Relaxed structures from a DFT study of an N vacancy near the interface of pseudomorphic Al0.25Ga0.75N on GaN(0001)

They can include metastable forms and reference structures, such as a clean host or a free molecule. Learned potentials proposed many of the starting structures, and made any amorphous part.

A periodic cell (Al20Ga140N159, charge -1), relaxed in r2SCAN:
319
Lattice="12.7344 0 0 0 11.0283 0 0 0 25.7721" pbc="T T T"
N 0.002 1.842 0.71
N 3.185 1.841 0.663
N 6.369 1.842 0.712
N 9.553 1.84 0.665
N 1.591 4.596 0.708
N 4.779 4.597 0.712
N 7.96 4.597 0.715
N 11.147 4.596 0.71
N 0.001 7.356 0.663
N 3.185 7.357 0.711
N 6.369 7.355 0.669
N 9.553 7.356 0.712
N 1.594 10.111 0.71
N 4.774 10.111 0.71
N 7.962 10.111 0.713
N 11.143 10.111 0.707
Ga 1.598 0.924 1.332
Ga 4.771 0.924 1.332
Ga 7.965 0.924 1.334
Ga 11.139 0.923 1.333
Ga 0.002 3.678 1.344
Ga 3.184 3.672 1.332
Ga 6.368 3.679 1.346
Ga 9.553 3.672 1.334
Ga 1.588 6.438 1.331
Ga 4.781 6.439 1.334
Ga 7.955 6.439 1.337
Ga 11.149 6.438 1.333
Ga 0.001 9.187 1.332
Ga 3.184 9.193 1.345
Ga 6.367 9.187 1.334
Ga 9.552 9.193 1.345
N 1.59 0.919 3.29
N 4.77 0.919 3.29
N 7.956 0.919 3.291
N 11.136 0.919 3.29
N 3.18 3.673 3.29
N 6.363 3.675 3.299
N 9.546 3.673 3.292
N 12.731 3.675 3.297
N 1.587 6.433 3.289
N 4.774 6.433 3.292
N 7.953 6.433 3.294
N 11.14 6.433 3.29
N 3.18 9.188 3.299
N 6.363 9.187 3.292
N 9.546 9.189 3.298
N 12.73 9.186 3.29
Ga 3.18 1.837 3.932
Ga 6.363 1.836 3.93
Ga 9.545 1.837 3.932
Ga 12.73 1.836 3.927
Ga 1.589 4.594 3.927
Ga 4.771 4.594 3.93
Ga 7.955 4.594 3.932
Ga 11.138 4.594 3.928
Ga 3.18 7.349 3.929
Ga 9.547 7.35 3.93
Ga 12.731 7.349 3.931
Ga 6.362 7.351 3.935
Ga 1.587 10.108 3.928
Ga 4.772 10.109 3.929
Ga 7.953 10.108 3.93
Ga 11.139 10.107 3.927
N 3.175 1.833 5.885
N 6.358 1.834 5.885
N 9.539 1.834 5.885
N 12.725 1.833 5.882
N 1.586 4.59 5.881
N 4.768 4.59 5.886
N 7.949 4.591 5.887
N 11.133 4.59 5.883
N 3.177 7.345 5.884
N 6.358 7.348 5.889
N 9.542 7.346 5.885
N 12.727 7.344 5.884
N 1.583 10.102 5.883
N 4.768 10.105 5.883
N 7.949 10.105 5.885
N 11.133 10.103 5.88
Ga 1.582 0.913 6.521
Ga 4.766 0.914 6.525
Ga 7.947 0.914 6.527
Ga 11.131 0.912 6.518
Ga 3.175 3.671 6.525
Ga 6.357 3.671 6.53
Ga 9.541 3.672 6.525
Ga 12.727 3.674 6.521
Ga 1.585 6.426 6.526
Ga 4.767 6.426 6.53
Ga 7.95 6.428 6.527
Ga 11.133 6.427 6.524
Ga 3.178 9.183 6.522
Ga 6.357 9.186 6.528
Ga 9.54 9.185 6.524
Ga 12.724 9.182 6.519
N 1.575 0.908 8.472
N 4.761 0.911 8.475
N 7.939 0.912 8.479
N 11.122 0.908 8.467
N 3.172 3.667 8.476
N 6.352 3.667 8.487
N 9.537 3.669 8.476
N 12.724 3.674 8.473
N 1.582 6.421 8.478
N 4.764 6.421 8.483
N 7.945 6.426 8.48
N 11.129 6.424 8.476
N 3.177 9.178 8.474
N 6.351 9.184 8.48
N 9.534 9.181 8.478
N 12.717 9.175 8.468
Ga 3.169 1.829 9.115
Ga 6.347 1.827 9.13
Ga 9.533 1.83 9.115
Ga 12.712 1.832 9.101
Ga 1.585 4.584 9.127
Ga 4.758 4.584 9.133
Ga 7.947 4.589 9.123
Ga 11.129 4.587 9.12
Ga 3.172 7.341 9.124
Ga 6.353 7.346 9.124
Ga 9.538 7.343 9.121
Ga 12.724 7.338 9.117
Ga 1.577 10.09 9.102
Ga 4.762 10.106 9.126
Ga 7.942 10.102 9.123
Ga 11.129 10.099 9.113
N 12.696 1.833 11.042
N 1.57 10.075 11.043
N 3.155 1.821 11.059
N 6.336 1.824 11.085
N 9.525 1.829 11.062
N 1.591 4.576 11.081
N 4.749 4.579 11.088
N 7.946 4.59 11.075
N 11.126 4.585 11.07
N 3.17 7.336 11.075
N 6.35 7.348 11.073
N 9.537 7.339 11.073
N 12.724 7.328 11.065
N 4.758 10.112 11.08
N 7.936 10.101 11.074
N 11.127 10.096 11.063
Ga 1.547 0.89 11.657
Ga 4.734 0.919 11.747
Ga 7.936 0.912 11.719
Ga 11.116 0.907 11.705
Ga 6.352 3.668 11.714
Ga 9.537 3.665 11.717
Ga 12.723 3.664 11.705
Ga 1.582 6.413 11.729
Ga 4.762 6.422 11.725
Ga 7.941 6.429 11.722
Ga 11.13 6.42 11.718
Ga 3.168 9.18 11.707
Ga 6.343 9.188 11.729
Ga 9.532 9.181 11.705
Ga 12.716 9.166 11.708
Ga 3.167 3.638 11.751
N 1.523 0.874 13.572
N 12.732 3.665 13.645
N 3.173 9.182 13.647
N 9.528 9.181 13.646
N 7.962 0.933 13.669
N 11.071 0.917 13.654
N 4.683 0.954 13.718
N 3.175 3.574 13.724
N 9.541 3.634 13.672
N 6.362 3.675 13.65
N 1.562 6.419 13.687
N 4.797 6.442 13.675
N 11.16 6.434 13.672
N 7.913 6.454 13.678
N 12.703 9.114 13.658
N 6.337 9.167 13.685
Al 3.029 1.739 14.338
Ga 6.343 1.842 14.309
Al 9.528 1.829 14.28
Ga 12.692 1.82 14.275
Ga 1.605 4.555 14.334
Ga 4.769 4.582 14.312
Ga 7.952 4.595 14.299
Ga 11.143 4.579 14.296
Ga 3.179 7.348 14.302
Ga 9.544 7.346 14.295
Al 12.729 7.32 14.285
Al 6.352 7.363 14.29
Ga 1.557 10.072 14.277
Ga 4.743 10.134 14.335
Ga 7.941 10.11 14.298
Ga 11.127 10.092 14.286
N 9.563 1.839 16.169
N 6.452 1.914 16.241
N 12.683 1.869 16.219
N 11.208 4.57 16.248
N 4.893 4.661 16.244
N 0.018 7.301 16.175
N 6.376 7.419 16.18
N 9.565 7.391 16.248
N 1.583 10.021 16.219
N 11.107 10.073 16.239
N 1.669 4.489 16.282
N 7.969 4.608 16.252
N 3.2 7.408 16.253
N 7.994 10.104 16.25
N 4.709 10.226 16.282
Ga 1.697 0.961 16.584
Ga 11.143 0.91 16.845
Al 0.047 3.65 16.84
Al 6.409 3.707 16.848
Ga 9.58 3.668 16.847
Al 3.176 9.23 16.841
Al 9.548 9.191 16.846
Ga 12.73 9.151 16.845
Ga 7.986 0.933 16.854
Ga 4.719 1.211 16.903
Ga 3.414 3.517 16.911
Ga 1.632 6.389 16.851
Ga 11.16 6.422 16.852
Ga 4.803 6.48 16.857
Ga 7.954 6.468 16.851
Ga 6.338 9.263 16.856
N 1.675 0.966 18.7
N 0.02 3.684 18.735
N 6.391 3.694 18.747
N 3.197 9.202 18.736
N 9.558 9.197 18.74
N 8.014 0.949 18.816
N 11.128 0.94 18.805
N 9.57 3.645 18.808
N 1.572 6.461 18.808
N 4.825 6.476 18.819
N 7.937 6.467 18.812
N 11.187 6.457 18.811
N 0.007 9.158 18.805
N 6.378 9.171 18.813
N 4.778 0.95 18.869
N 3.209 3.676 18.878
Ga 0.049 1.837 19.356
Al 9.575 1.845 19.408
Al 3.202 1.855 19.401
Ga 6.394 1.861 19.425
Ga 1.605 4.603 19.408
Ga 4.808 4.618 19.428
Ga 7.975 4.605 19.41
Ga 11.171 4.592 19.405
Al 0.015 7.36 19.403
Ga 3.193 7.375 19.406
Al 6.38 7.374 19.41
Ga 9.565 7.367 19.409
Ga 1.612 10.149 19.355
Ga 4.779 10.124 19.407
Ga 7.975 10.12 19.412
Ga 11.149 10.111 19.404
N 3.189 1.845 21.304
N 9.566 1.847 21.301
N 0.019 1.88 21.341
N 0.011 7.36 21.297
N 6.381 7.365 21.304
N 1.633 10.106 21.34
N 6.387 1.89 21.387
N 1.565 4.588 21.377
N 4.829 4.592 21.389
N 7.942 4.587 21.374
N 11.188 4.582 21.369
N 3.192 7.4 21.371
N 9.563 7.398 21.372
N 4.752 10.095 21.377
N 8.003 10.1 21.375
N 11.118 10.097 21.367
Ga 1.608 0.929 21.961
Ga 4.778 0.932 21.961
Ga 7.981 0.932 21.973
Ga 11.157 0.932 21.955
Al 0.013 3.677 21.96
Ga 3.194 3.678 21.96
Al 6.383 3.688 21.981
Ga 9.565 3.677 21.969
Ga 1.594 6.444 21.968
Ga 7.964 6.447 21.971
Ga 11.162 6.443 21.965
Ga 4.792 6.452 21.973
Ga 0.015 9.195 21.953
Al 3.187 9.203 21.96
Ga 6.375 9.194 21.972
Al 9.561 9.198 21.971
N 1.632 0.944 23.926
N 4.748 0.946 23.928
N 8.003 0.944 23.934
N 11.116 0.945 23.922
N 3.191 3.642 23.927
N 9.558 3.641 23.93
N 0.006 3.677 23.86
N 6.377 3.684 23.875
N 1.562 6.46 23.93
N 4.816 6.463 23.934
N 7.93 6.46 23.932
N 11.184 6.458 23.928
N 0.007 9.156 23.92
N 3.185 9.198 23.86
N 6.373 9.157 23.933
N 9.557 9.195 23.867
Ga 0.007 1.846 24.525
Al 3.189 1.844 24.532
Ga 6.373 1.847 24.527
Al 9.56 1.843 24.535
Ga 1.594 4.597 24.522
Ga 4.784 4.6 24.526
Ga 7.964 4.599 24.532
Ga 11.155 4.597 24.525
Al 0.006 7.359 24.533
Ga 3.188 7.365 24.526
Al 6.373 7.359 24.54
Ga 9.558 7.361 24.528
Ga 1.599 10.113 24.524
Ga 4.775 10.114 24.523
Ga 7.969 10.112 24.529
Ga 11.147 10.113 24.521

A periodic cell (Al20Ga140N159, charge -1), relaxed in r2SCAN:
319
Lattice="12.7344 0 0 0 11.0283 0 0 0 25.7721" pbc="T T T"
N 3.182 1.834 0.663
N 6.366 1.836 0.709
N 9.549 1.834 0.667
N 12.733 1.836 0.709
N 1.589 4.589 0.71
N 4.776 4.589 0.71
N 7.956 4.589 0.709
N 11.143 4.589 0.709
N -0.001 7.347 0.665
N 3.182 7.348 0.71
N 6.365 7.347 0.665
N 9.55 7.35 0.712
N 1.591 10.104 0.711
N 4.773 10.104 0.711
N 7.96 10.104 0.713
N 11.139 10.104 0.713
Ga 1.595 0.918 1.331
Ga 4.769 0.918 1.332
Ga 7.962 0.918 1.334
Ga 11.137 0.918 1.334
Ga 3.182 3.666 1.332
Ga 6.366 3.672 1.344
Ga 9.549 3.666 1.333
Ga 12.733 3.672 1.344
Ga 1.586 6.431 1.333
Ga 4.779 6.431 1.333
Ga 7.952 6.431 1.333
Ga 11.146 6.431 1.333
Ga 3.182 9.186 1.343
Ga 6.366 9.18 1.333
Ga 9.549 9.186 1.348
Ga 12.733 9.18 1.333
N 1.592 0.922 3.29
N 4.772 0.922 3.29
N 7.96 0.922 3.291
N 11.139 0.922 3.291
N 3.182 3.676 3.29
N 6.366 3.678 3.298
N 9.549 3.675 3.291
N 12.732 3.678 3.298
N 1.588 6.437 3.291
N 4.776 6.437 3.291
N 7.956 6.436 3.291
N 11.143 6.436 3.291
N 3.182 9.193 3.296
N 6.366 9.191 3.291
N 9.549 9.192 3.301
N 12.732 9.191 3.291
Ga 3.182 1.84 3.931
Ga 6.366 1.839 3.928
Ga 9.55 1.84 3.934
Ga 12.733 1.839 3.928
Ga 1.591 4.598 3.928
Ga 4.774 4.598 3.927
Ga 7.959 4.598 3.929
Ga 11.14 4.598 3.929
Ga 3.182 7.356 3.927
Ga 6.367 7.356 3.932
Ga 9.55 7.354 3.93
Ga 12.732 7.356 3.932
Ga 1.59 10.113 3.928
Ga 4.775 10.113 3.928
Ga 7.957 10.113 3.931
Ga 11.142 10.113 3.931
N 3.183 1.846 5.884
N 6.367 1.844 5.883
N 9.55 1.846 5.888
N 12.732 1.844 5.883
N 1.589 4.604 5.882
N 4.776 4.604 5.882
N 7.96 4.604 5.883
N 11.14 4.604 5.883
N 3.182 7.364 5.881
N 6.368 7.363 5.885
N 9.55 7.361 5.885
N 12.731 7.363 5.885
N 1.59 10.118 5.884
N 4.775 10.118 5.884
N 7.958 10.119 5.887
N 11.141 10.119 5.887
Ga 1.59 0.928 6.524
Ga 4.775 0.928 6.524
Ga 7.957 0.928 6.529
Ga 11.142 0.928 6.529
Ga 3.182 3.686 6.52
Ga 6.368 3.683 6.521
Ga 9.55 3.684 6.527
Ga 12.731 3.683 6.521
Ga 1.59 6.445 6.518
Ga 4.774 6.445 6.518
Ga 7.958 6.441 6.524
Ga 11.141 6.441 6.525
Ga -0.001 9.202 6.527
Ga 3.182 9.202 6.527
Ga 6.365 9.202 6.527
Ga 9.55 9.199 6.527
N 1.59 0.935 8.475
N 4.774 0.935 8.475
N 7.957 0.934 8.482
N 11.142 0.934 8.482
N 3.182 3.694 8.471
N 6.371 3.685 8.473
N 9.55 3.688 8.479
N 12.728 3.685 8.473
N 7.958 6.446 8.476
N 11.141 6.446 8.476
N 1.589 6.455 8.466
N 4.776 6.455 8.466
N 0 9.21 8.48
N 3.182 9.211 8.482
N 6.365 9.21 8.48
N 9.55 9.204 8.482
Ga 0.002 1.849 9.128
Ga 6.363 1.849 9.127
Ga 3.183 1.854 9.114
Ga 9.55 1.851 9.126
Ga 1.583 4.617 9.1
Ga 4.782 4.617 9.1
Ga 7.96 4.608 9.12
Ga 11.14 4.608 9.121
Ga 3.182 7.369 9.112
Ga 6.367 7.37 9.115
Ga 9.55 7.364 9.121
Ga 12.732 7.37 9.115
Ga 1.59 10.132 9.129
Ga 4.775 10.131 9.129
Ga 7.957 10.126 9.126
Ga 11.142 10.126 9.126
N 1.573 4.629 11.04
N 4.792 4.63 11.04
N 0.008 1.848 11.082
N 6.358 1.848 11.082
N 3.183 1.87 11.059
N 9.55 1.851 11.077
N 7.962 4.611 11.072
N 11.138 4.611 11.072
N 3.183 7.373 11.061
N 6.372 7.378 11.061
N 9.55 7.366 11.073
N 12.728 7.378 11.061
N 1.59 10.143 11.084
N 4.775 10.143 11.083
N 7.958 10.132 11.077
N 11.142 10.132 11.078
Ga 7.953 0.94 11.733
Ga 11.146 0.939 11.733
Ga 1.612 0.954 11.749
Ga 4.754 0.954 11.748
Ga 0.001 3.692 11.705
Ga 3.183 3.729 11.655
Ga 6.365 3.692 11.705
Ga 9.55 3.689 11.722
Ga 7.955 6.449 11.716
Ga 11.144 6.449 11.716
Ga 1.586 6.46 11.705
Ga 4.779 6.46 11.705
Ga 0 9.212 11.72
Ga 3.182 9.211 11.708
Ga 6.365 9.212 11.72
Ga 9.55 9.207 11.711
N 0 3.683 13.645
N 6.365 3.684 13.645
N 3.183 3.759 13.568
N 3.182 9.209 13.644
N 1.669 0.985 13.723
N 4.7 0.983 13.72
N 7.976 0.955 13.691
N 11.124 0.955 13.692
N 9.55 3.647 13.676
N 1.552 6.492 13.654
N 4.814 6.493 13.653
N 7.927 6.46 13.671
N 11.172 6.459 13.671
N -0.001 9.18 13.67
N 6.366 9.18 13.67
N 9.55 9.202 13.655
Ga 0.032 1.85 14.335
Al 9.55 1.844 14.294
Ga 6.335 1.85 14.335
Al 3.187 2.025 14.336
Ga 1.58 4.638 14.275
Ga 4.786 4.639 14.276
Ga 7.954 4.597 14.296
Ga 11.146 4.597 14.297
Ga 3.183 7.371 14.288
Al 6.37 7.375 14.28
Ga 9.55 7.359 14.296
Al 12.729 7.373 14.281
Ga 1.6 10.13 14.308
Ga 4.765 10.13 14.307
Ga 7.956 10.123 14.301
Ga 11.143 10.122 14.302
N 9.55 1.815 16.185
N 7.925 4.543 16.249
N 11.176 4.542 16.249
N 1.523 4.622 16.219
N 4.848 4.629 16.219
N 6.389 7.344 16.169
N 12.711 7.338 16.169
N 3.183 7.365 16.239
N 1.597 9.993 16.24
N 4.764 9.998 16.239
N 0.113 1.828 16.283
N 6.252 1.829 16.282
N 9.55 7.372 16.251
N 7.993 10.086 16.253
N 11.106 10.085 16.253
Ga 3.189 3.559 16.579
Al 0.033 3.648 16.841
Al 6.334 3.651 16.84
Ga 1.579 6.434 16.846
Ga 4.788 6.439 16.846
Ga 7.95 6.409 16.847
Ga 11.149 6.407 16.847
Al 3.181 9.153 16.845
Ga 1.849 0.809 16.912
Ga 4.507 0.817 16.908
Ga 7.915 0.916 16.855
Ga 11.184 0.914 16.855
Ga 9.55 3.646 16.854
Ga 6.381 9.163 16.855
Al 9.549 9.183 16.85
Ga 12.716 9.158 16.855
N 3.183 3.578 18.698
N 6.367 3.655 18.735
N 12.731 3.654 18.736
N 3.181 9.165 18.745
N 9.549 9.172 18.743
N 7.991 0.92 18.812
N 11.107 0.92 18.812
N 9.549 3.62 18.812
N 1.558 6.431 18.807
N 4.806 6.433 18.808
N 7.926 6.431 18.808
N 11.172 6.43 18.808
N 6.371 9.126 18.817
N 12.726 9.124 18.817
N 1.604 0.898 18.879
N 4.756 0.901 18.874
Al 3.181 1.812 19.4
Ga 6.364 1.823 19.406
Al 9.549 1.819 19.404
Ga 12.733 1.823 19.409
Ga 1.613 4.549 19.355
Ga 4.752 4.55 19.355
Ga 7.946 4.57 19.405
Ga 11.152 4.57 19.405
Ga 3.182 7.334 19.408
Al 6.366 7.327 19.409
Ga 9.549 7.339 19.407
Al 12.733 7.325 19.409
Ga 1.591 10.071 19.428
Ga 4.771 10.073 19.426
Ga 7.961 10.09 19.412
Ga 11.137 10.089 19.412
N 3.182 1.828 21.303
N 9.549 1.821 21.299
N 1.564 4.555 21.341
N 4.8 4.555 21.341
N 6.367 7.333 21.302
N 12.732 7.333 21.302
N 6.371 1.863 21.377
N 12.727 1.863 21.378
N 7.924 4.561 21.369
N 11.174 4.561 21.369
N 3.182 7.371 21.372
N 9.549 7.375 21.37
N 1.623 10.064 21.389
N 4.741 10.065 21.387
N 7.99 10.075 21.375
N 11.108 10.075 21.375
Ga 1.596 0.908 21.96
Ga 4.768 0.908 21.96
Ga 7.963 0.91 21.97
Ga 11.134 0.909 21.971
Al 0.004 3.663 21.96
Ga 3.182 3.654 21.961
Al 6.36 3.663 21.959
Ga 9.549 3.653 21.965
Ga 1.585 6.411 21.956
Ga 4.779 6.411 21.956
Ga 7.952 6.42 21.968
Ga 11.146 6.42 21.968
Al 3.182 9.167 21.981
Ga 6.367 9.164 21.973
Al 9.549 9.176 21.972
Ga 12.731 9.163 21.974
N 1.625 0.928 23.927
N 4.739 0.928 23.927
N 7.993 0.929 23.932
N 11.105 0.928 23.933
N 3.182 3.627 23.926
N 9.549 3.625 23.928
N 0.001 3.668 23.861
N 6.363 3.668 23.86
N 1.555 6.44 23.923
N 4.81 6.44 23.923
N 7.923 6.442 23.929
N 11.175 6.442 23.93
N 6.368 9.138 23.934
N 12.73 9.138 23.934
N 3.182 9.176 23.875
N 9.549 9.179 23.868
Ga 0 1.833 24.522
Al 3.182 1.828 24.532
Ga 6.364 1.833 24.522
Al 9.549 1.828 24.538
Ga 1.588 4.583 24.526
Ga 4.777 4.583 24.525
Ga 7.953 4.582 24.524
Ga 11.146 4.582 24.524
Al -0.001 7.34 24.536
Ga 3.182 7.341 24.524
Al 6.365 7.34 24.535
Ga 9.549 7.346 24.528
Ga 1.593 10.098 24.526
Ga 4.771 10.098 24.526
Ga 7.962 10.097 24.529
Ga 11.137 10.097 24.53

A periodic cell (Al20Ga140N159, net moment 1 μB), relaxed in r2SCAN:
319
Lattice="12.7344 0 0 0 11.0283 0 0 0 25.7721" pbc="T T T"
N -0.001 1.839 0.711
N 3.182 1.837 0.666
N 6.366 1.839 0.711
N 9.55 1.836 0.667
N 1.589 4.592 0.712
N 4.776 4.592 0.712
N 7.956 4.592 0.711
N 11.143 4.592 0.711
N -0.001 7.35 0.667
N 3.182 7.352 0.712
N 6.366 7.35 0.667
N 9.55 7.353 0.713
N 1.592 10.107 0.713
N 4.773 10.107 0.713
N 7.959 10.107 0.713
N 11.14 10.107 0.713
Ga 1.595 0.921 1.337
Ga 4.769 0.921 1.337
Ga 7.963 0.921 1.337
Ga 11.136 0.921 1.337
Ga 3.182 3.669 1.337
Ga 6.366 3.675 1.348
Ga 9.549 3.669 1.336
Ga 12.733 3.675 1.348
Ga 1.585 6.435 1.337
Ga 4.779 6.435 1.337
Ga 7.952 6.434 1.336
Ga 11.146 6.434 1.336
Ga 3.182 9.189 1.348
Ga 6.366 9.183 1.337
Ga 9.549 9.189 1.349
Ga 12.733 9.183 1.337
N 1.592 0.921 3.293
N 4.772 0.921 3.293
N 7.96 0.921 3.294
N 11.139 0.921 3.294
N 3.182 3.675 3.294
N 6.366 3.677 3.301
N 9.549 3.675 3.293
N 12.733 3.677 3.301
N 1.588 6.436 3.294
N 4.776 6.436 3.294
N 7.956 6.435 3.293
N 11.143 6.435 3.293
N 3.182 9.192 3.3
N 6.366 9.19 3.294
N 9.549 9.191 3.302
N 12.733 9.19 3.294
Ga 3.182 1.839 3.934
Ga 6.366 1.838 3.931
Ga 9.55 1.839 3.935
Ga 12.733 1.838 3.931
Ga 1.591 4.597 3.93
Ga 4.774 4.597 3.93
Ga 7.959 4.597 3.93
Ga 11.14 4.597 3.93
Ga 3.182 7.353 3.93
Ga 6.367 7.354 3.934
Ga 9.55 7.353 3.931
Ga 12.732 7.354 3.934
Ga 1.59 10.111 3.931
Ga 4.775 10.111 3.931
Ga 7.957 10.111 3.932
Ga 11.142 10.111 3.932
N 3.182 1.842 5.889
N 6.366 1.841 5.887
N 9.55 1.841 5.89
N 12.733 1.841 5.887
N 1.59 4.599 5.887
N 4.775 4.599 5.887
N 7.959 4.599 5.886
N 11.141 4.599 5.886
N 3.182 7.357 5.886
N 6.367 7.357 5.888
N 9.55 7.356 5.887
N 12.732 7.357 5.888
N 1.59 10.114 5.887
N 4.774 10.114 5.887
N 7.958 10.114 5.888
N 11.142 10.114 5.888
Ga 1.59 0.923 6.524
Ga 4.775 0.923 6.524
Ga 7.957 0.923 6.526
Ga 11.142 0.923 6.526
Ga 3.182 3.681 6.522
Ga 6.367 3.679 6.522
Ga 9.55 3.68 6.525
Ga 12.732 3.679 6.522
Ga 1.59 6.438 6.52
Ga 4.774 6.438 6.52
Ga 7.958 6.437 6.523
Ga 11.141 6.437 6.523
Ga -0.001 9.196 6.525
Ga 3.182 9.196 6.525
Ga 6.366 9.196 6.525
Ga 9.55 9.194 6.525
N 1.59 0.926 8.48
N 4.774 0.926 8.48
N 7.957 0.925 8.482
N 11.142 0.925 8.482
N 3.182 3.684 8.478
N 6.368 3.68 8.48
N 9.55 3.681 8.48
N 12.731 3.679 8.48
N 1.59 6.442 8.474
N 4.775 6.442 8.474
N 7.958 6.438 8.478
N 11.141 6.438 8.478
N -0.001 9.199 8.481
N 3.182 9.2 8.483
N 6.365 9.199 8.481
N 9.549 9.196 8.482
Ga 0 1.842 9.12
Ga 3.182 1.845 9.112
Ga 6.365 1.842 9.12
Ga 9.55 1.843 9.119
Ga 1.587 4.605 9.107
Ga 4.777 4.605 9.107
Ga 7.96 4.601 9.117
Ga 11.14 4.601 9.117
Ga 3.182 7.358 9.112
Ga 6.367 7.36 9.112
Ga 9.55 7.356 9.117
Ga 12.732 7.36 9.112
Ga 1.589 10.119 9.12
Ga 4.776 10.119 9.12
Ga 7.957 10.117 9.119
Ga 11.142 10.117 9.119
N 0.004 1.84 11.081
N 6.362 1.84 11.08
N 9.55 1.843 11.073
N 3.183 1.852 11.069
N 1.584 4.61 11.06
N 4.781 4.611 11.06
N 7.961 4.602 11.072
N 11.139 4.602 11.072
N 3.183 7.359 11.067
N 6.369 7.363 11.064
N 9.55 7.356 11.073
N 12.731 7.363 11.064
N 1.589 10.125 11.081
N 4.776 10.125 11.08
N 7.957 10.12 11.075
N 11.143 10.119 11.075
Ga 1.599 0.933 11.722
Ga 4.766 0.933 11.721
Ga 7.958 0.927 11.72
Ga 11.142 0.927 11.72
Ga 3.183 3.702 11.68
Ga 6.367 3.683 11.7
Ga 9.55 3.68 11.714
Ga 12.732 3.683 11.701
Ga 1.587 6.446 11.705
Ga 4.778 6.447 11.705
Ga 7.956 6.44 11.711
Ga 11.143 6.44 11.711
Ga 3.182 9.197 11.7
Ga 6.367 9.197 11.712
Ga 9.55 9.196 11.703
Ga 12.732 9.197 11.712
N 0 3.677 13.647
N 3.183 3.693 13.632
N 6.365 3.678 13.646
N 3.182 9.196 13.643
N 7.981 0.944 13.682
N 11.119 0.944 13.682
N 1.647 0.958 13.706
N 4.72 0.958 13.705
N 9.55 3.641 13.673
N 1.556 6.468 13.662
N 4.809 6.468 13.662
N 7.927 6.453 13.671
N 11.172 6.453 13.671
N -0.001 9.165 13.67
N 6.365 9.165 13.669
N 9.549 9.194 13.65
Ga 0.01 1.844 14.309
Ga 6.356 1.845 14.309
Al 9.55 1.84 14.283
Al 3.184 1.92 14.254
Ga 1.58 4.617 14.281
Ga 4.786 4.618 14.281
Ga 7.957 4.595 14.29
Ga 11.142 4.595 14.29
Ga 3.183 7.358 14.286
Al 6.369 7.361 14.275
Ga 9.55 7.354 14.29
Al 12.73 7.36 14.275
Ga 1.595 10.108 14.295
Ga 4.769 10.108 14.294
Ga 7.958 10.113 14.292
Ga 11.142 10.112 14.293
N 9.55 1.824 16.177
N 1.543 4.596 16.23
N 4.826 4.601 16.23
N 7.924 4.556 16.245
N 11.176 4.555 16.245
N 6.376 7.347 16.167
N 12.724 7.343 16.167
N 3.183 7.374 16.24
N 9.55 7.378 16.246
N 1.612 10.039 16.239
N 4.75 10.043 16.238
N 7.99 10.088 16.246
N 11.109 10.086 16.246
N 0.075 1.846 16.262
N 6.289 1.848 16.262
Ga 3.187 3.624 16.733
Al 0.016 3.661 16.845
Al 6.35 3.663 16.844
Ga 1.582 6.438 16.849
Ga 4.784 6.441 16.849
Ga 7.951 6.421 16.848
Ga 11.148 6.42 16.848
Al 3.182 9.166 16.846
Al 9.549 9.184 16.847
Ga 1.731 0.865 16.87
Ga 4.631 0.871 16.868
Ga 7.937 0.915 16.852
Ga 11.162 0.914 16.853
Ga 9.55 3.656 16.852
Ga 6.376 9.172 16.853
Ga 12.722 9.168 16.853
N 3.183 3.61 18.745
N 6.366 3.666 18.733
N 12.733 3.666 18.734
N 3.182 9.177 18.737
N 9.549 9.182 18.738
N 1.622 0.922 18.829
N 4.741 0.924 18.827
N 7.989 0.93 18.805
N 11.11 0.93 18.805
N 9.549 3.63 18.807
N 1.558 6.443 18.805
N 4.807 6.444 18.805
N 7.925 6.442 18.805
N 11.174 6.442 18.805
N 6.367 9.142 18.809
N 12.731 9.14 18.809
Ga -0.001 1.836 19.408
Al 3.181 1.829 19.409
Ga 6.365 1.837 19.407
Al 9.549 1.829 19.406
Ga 1.595 4.574 19.386
Ga 4.77 4.575 19.386
Ga 7.95 4.582 19.409
Ga 11.149 4.582 19.409
Ga 3.182 7.346 19.412
Al 6.367 7.341 19.41
Ga 9.55 7.349 19.41
Al 12.732 7.34 19.411
Ga 1.596 10.088 19.418
Ga 4.767 10.089 19.417
Ga 7.963 10.098 19.413
Ga 11.136 10.097 19.413
N 3.182 1.835 21.299
N 9.549 1.83 21.296
N 6.366 7.344 21.299
N 12.733 7.344 21.299
N 6.366 1.869 21.367
N 12.732 1.869 21.368
N 1.562 4.566 21.352
N 4.803 4.567 21.352
N 7.924 4.569 21.367
N 11.175 4.569 21.367
N 3.182 7.382 21.369
N 9.55 7.383 21.368
N 1.624 10.081 21.374
N 4.741 10.081 21.373
N 7.99 10.084 21.37
N 11.108 10.083 21.37
Ga 1.597 0.917 21.97
Ga 4.767 0.917 21.97
Ga 7.964 0.917 21.972
Ga 11.135 0.917 21.972
Al 0.002 3.67 21.967
Ga 3.182 3.663 21.971
Al 6.363 3.67 21.967
Ga 9.549 3.661 21.97
Ga 1.584 6.426 21.967
Ga 4.78 6.426 21.967
Ga 7.952 6.429 21.972
Ga 11.147 6.429 21.972
Al 3.182 9.181 21.977
Ga 6.366 9.175 21.974
Al 9.549 9.184 21.974
Ga 12.732 9.174 21.974
N 1.625 0.935 23.928
N 4.739 0.935 23.928
N 7.992 0.935 23.929
N 11.106 0.935 23.929
N 3.182 3.632 23.928
N 9.549 3.631 23.928
N 0 3.673 23.862
N 6.364 3.673 23.862
N 1.555 6.447 23.925
N 4.809 6.447 23.925
N 7.923 6.449 23.929
N 11.176 6.449 23.929
N 6.366 9.145 23.93
N 12.732 9.145 23.93
N 3.182 9.185 23.869
N 9.549 9.186 23.866
Ga -0.001 1.839 24.529
Al 3.182 1.834 24.539
Ga 6.365 1.839 24.529
Al 9.549 1.834 24.54
Ga 1.587 4.589 24.531
Ga 4.778 4.589 24.531
Ga 7.953 4.588 24.529
Ga 11.146 4.588 24.529
Al -0.001 7.347 24.54
Al 6.365 7.347 24.539
Ga 3.182 7.35 24.53
Ga 9.55 7.352 24.532
Ga 1.594 10.103 24.531
Ga 4.77 10.103 24.532
Ga 7.962 10.103 24.532
Ga 11.137 10.103 24.532
